Relaxed structures from a DFT study of C at the coincidence interface of Mo(110) with bcc Ta(110)

They can include metastable forms and reference structures, such as a clean host or a free molecule. Learned potentials proposed many of the starting structures, and made any amorphous part.

A slab (CMo55Ta32), relaxed in r2SCAN with the first 17 atoms held:
88
Lattice="8.1857 0 0 -2.7286 7.7175 0 0 0 35.09" pbc="T T F"
Ta 0.708 0.125 13.314
Ta 3.364 1.287 13.292
Ta 6.138 2.074 13.314
Ta 0.764 3.126 13.301
Ta 3.575 4.18 13.314
Ta 6.35 4.964 13.292
Ta 0.819 6.128 13.314
Ta 3.491 6.987 13.344
Mo 4.412 0.63 15.666
Mo 1.676 0.697 15.743
Mo 7.089 0.718 15.71
Mo 3.439 3.192 15.743
Mo 6.141 3.328 15.743
Mo -0.281 5.822 15.743
Mo 2.494 5.797 15.71
Mo 5.173 5.881 15.666
Mo 0.693 3.268 15.888
Ta 4.871 0.216 6.508
Ta 7.596 1.196 6.509
Ta 2.141 2.146 6.512
Ta 4.862 3.118 6.508
Ta -0.602 4.088 6.508
Ta 2.13 5.037 6.511
Ta 4.853 6.017 6.505
Ta -0.597 6.977 6.507
Ta 0.762 0.216 8.708
Ta 3.49 1.193 8.712
Ta 6.222 2.144 8.707
Ta 0.769 3.117 8.717
Ta 3.501 4.091 8.711
Ta 6.233 5.042 8.707
Ta 0.777 6.018 8.709
Ta 3.498 6.976 8.706
Ta 4.85 0.234 11.01
Ta 7.581 1.181 11.013
Ta 2.122 2.161 11.03
Ta 4.866 3.119 11.015
Ta -0.585 4.075 11.018
Ta 2.135 5.059 11.021
Ta 4.873 6.005 11.005
Ta -0.597 6.973 11.014
Mo 2.557 1.948 17.948
Mo 3.429 7.119 17.946
Mo -0.209 1.975 17.965
Mo 5.263 1.973 17.96
Mo 1.61 4.547 17.957
Mo -1.161 4.578 17.958
Mo 4.325 4.554 17.971
Mo -2.04 7.132 17.964
Mo 0.708 7.108 17.962
Mo 1.608 0.682 20.174
Mo 4.338 0.69 20.182
Mo 7.065 0.689 20.181
Mo 0.704 3.257 20.177
Mo 3.433 3.267 20.171
Mo 6.156 3.257 20.178
Mo -0.21 5.833 20.171
Mo 2.517 5.836 20.184
Mo 5.242 5.837 20.182
Mo -0.217 1.975 22.411
Mo 2.52 1.974 22.426
Mo 5.252 1.969 22.409
Mo 1.609 4.55 22.402
Mo 4.337 4.542 22.404
Mo -1.116 4.553 22.408
Mo -2.032 7.128 22.406
Mo 0.701 7.122 22.41
Mo 3.431 7.12 22.409
Mo 1.607 0.696 24.64
Mo 4.352 0.67 24.638
Mo 3.424 3.225 24.619
Mo 0.693 3.266 24.635
Mo 6.152 3.257 24.646
Mo 2.51 5.829 24.638
Mo 5.251 5.837 24.637
Mo -0.197 5.853 24.628
Mo 7.065 0.693 24.686
Mo 2.506 1.958 26.726
Mo -0.187 1.954 26.805
Mo -1.055 4.508 26.817
Mo 1.597 4.571 26.791
Mo 4.252 4.587 26.789
Mo 0.754 7.131 26.783
Mo 5.293 2.064 26.931
Mo -2.04 7.06 26.865
Mo 3.425 7.137 26.869
C 5.706 3.666 28.149
Mo 5.38 5.596 28.69

A slab (CMo55Ta32), relaxed in r2SCAN with the first 17 atoms held:
88
Lattice="8.1857 0 0 -2.7286 7.7175 0 0 0 35.09" pbc="T T F"
Ta 0.708 0.125 13.314
Ta 3.364 1.287 13.292
Ta 6.138 2.074 13.314
Ta 0.764 3.126 13.301
Ta 3.575 4.18 13.314
Ta 6.35 4.964 13.292
Ta 0.819 6.128 13.314
Ta 3.491 6.987 13.344
Mo 4.412 0.63 15.666
Mo 1.676 0.697 15.743
Mo 7.089 0.718 15.71
Mo 3.439 3.192 15.743
Mo 6.141 3.328 15.743
Mo -0.281 5.822 15.743
Mo 2.494 5.797 15.71
Mo 5.173 5.881 15.666
Mo 0.693 3.268 15.888
Ta 4.869 0.215 6.508
Ta 7.595 1.196 6.509
Ta 2.14 2.146 6.512
Ta 4.862 3.117 6.508
Ta -0.603 4.088 6.508
Ta 2.129 5.037 6.511
Ta 4.852 6.017 6.506
Ta -0.598 6.977 6.507
Ta 0.761 0.217 8.709
Ta 3.489 1.193 8.712
Ta 6.221 2.143 8.708
Ta 0.768 3.117 8.717
Ta 3.501 4.091 8.711
Ta 6.233 5.042 8.708
Ta 0.776 6.018 8.709
Ta 3.497 6.976 8.706
Ta 4.849 0.234 11.009
Ta 7.58 1.182 11.013
Ta 2.122 2.16 11.03
Ta 4.867 3.118 11.016
Ta -0.585 4.075 11.019
Ta 2.135 5.059 11.022
Ta 4.872 6.005 11.006
Ta -0.599 6.973 11.014
Mo 2.559 1.948 17.948
Mo 3.429 7.124 17.944
Mo -0.209 1.977 17.961
Mo 5.263 1.977 17.961
Mo -1.162 4.578 17.953
Mo 1.608 4.551 17.964
Mo 4.326 4.556 17.979
Mo -2.037 7.133 17.961
Mo 0.708 7.111 17.967
Mo 1.604 0.694 20.185
Mo 4.341 0.69 20.179
Mo 7.066 0.688 20.182
Mo 0.704 3.266 20.171
Mo 3.43 3.27 20.174
Mo 6.167 3.256 20.178
Mo -0.21 5.842 20.175
Mo 2.512 5.841 20.185
Mo 5.241 5.838 20.179
Mo -0.209 1.976 22.448
Mo 2.518 1.968 22.405
Mo 5.246 1.978 22.401
Mo -1.119 4.553 22.401
Mo 1.595 4.552 22.399
Mo 4.339 4.551 22.381
Mo -2.02 7.126 22.406
Mo 0.693 7.129 22.426
Mo 3.424 7.138 22.396
Mo 7.083 0.692 24.631
Mo 0.707 3.251 24.633
Mo 3.436 3.284 24.603
Mo 5.232 5.827 24.606
Mo 2.497 5.852 24.62
Mo 1.626 0.683 24.682
Mo 4.327 0.73 24.661
Mo 6.152 3.269 24.673
Mo -0.25 5.836 24.664
Mo -0.143 1.93 26.736
Mo 5.307 2.002 26.824
Mo -1.119 4.479 26.829
Mo 1.552 4.629 26.793
Mo 3.341 7.154 26.795
Mo 2.755 2.281 26.859
Mo 4.306 4.573 26.928
Mo -2.235 6.795 26.865
Mo 0.625 7.181 26.94
C 1.599 0.697 27.184
Mo 2.43 5.904 28.597

A slab (Mo55Ta32), relaxed in r2SCAN with the first 17 atoms held:
87
Lattice="8.1857 0 0 -2.7286 7.7175 0 0 0 35.09" pbc="T T F"
Ta 0.708 0.125 13.314
Ta 3.364 1.287 13.292
Ta 6.138 2.074 13.314
Ta 0.764 3.126 13.301
Ta 3.575 4.18 13.314
Ta 6.35 4.964 13.292
Ta 0.819 6.128 13.314
Ta 3.491 6.987 13.344
Mo 4.412 0.63 15.666
Mo 1.676 0.697 15.743
Mo 7.089 0.718 15.71
Mo 3.439 3.192 15.743
Mo 6.141 3.328 15.743
Mo -0.281 5.822 15.743
Mo 2.494 5.797 15.71
Mo 5.173 5.881 15.666
Mo 0.693 3.268 15.888
Ta 4.87 0.215 6.508
Ta 7.595 1.195 6.509
Ta 2.141 2.145 6.512
Ta 4.862 3.117 6.508
Ta -0.603 4.087 6.508
Ta 2.13 5.036 6.511
Ta 4.852 6.016 6.506
Ta -0.597 6.976 6.508
Ta 0.761 0.216 8.709
Ta 3.489 1.192 8.712
Ta 6.221 2.143 8.708
Ta 0.769 3.117 8.717
Ta 3.501 4.09 8.711
Ta 6.233 5.041 8.708
Ta 0.776 6.018 8.709
Ta 3.498 6.975 8.706
Ta 4.849 0.234 11.01
Ta 7.581 1.182 11.013
Ta 2.122 2.16 11.03
Ta 4.867 3.118 11.016
Ta -0.585 4.075 11.019
Ta 2.135 5.059 11.022
Ta 4.872 6.005 11.006
Ta -0.598 6.972 11.014
Mo 2.559 1.948 17.95
Mo 3.431 7.123 17.944
Mo -0.209 1.977 17.961
Mo 5.262 1.976 17.96
Mo 1.611 4.549 17.964
Mo -1.162 4.579 17.953
Mo 4.326 4.557 17.974
Mo -2.036 7.133 17.963
Mo 0.71 7.11 17.97
Mo 1.604 0.694 20.179
Mo 4.343 0.689 20.178
Mo 7.064 0.688 20.181
Mo 0.704 3.268 20.17
Mo 3.431 3.267 20.175
Mo 6.162 3.259 20.182
Mo -0.206 5.84 20.175
Mo 2.519 5.836 20.189
Mo 5.243 5.839 20.18
Mo -0.21 1.977 22.438
Mo 2.524 1.973 22.407
Mo 5.243 1.982 22.407
Mo 1.609 4.548 22.405
Mo -1.124 4.553 22.407
Mo 4.34 4.55 22.412
Mo -2.022 7.119 22.407
Mo 0.7 7.124 22.412
Mo 3.432 7.128 22.402
Mo 4.347 0.702 24.649
Mo 7.082 0.713 24.627
Mo 0.687 3.244 24.628
Mo 3.421 3.254 24.648
Mo -0.216 5.825 24.649
Mo 2.519 5.835 24.625
Mo 5.255 5.849 24.65
Mo 1.634 0.677 24.658
Mo 6.135 3.28 24.658
Mo -0.209 1.977 26.719
Mo 2.554 1.949 26.801
Mo 5.213 2.006 26.802
Mo 1.61 4.546 26.803
Mo -1.154 4.572 26.802
Mo -1.994 7.099 26.804
Mo 3.43 7.128 26.806
Mo 4.321 4.566 26.891
Mo 0.718 7.109 26.891
Mo 2.52 5.836 28.59
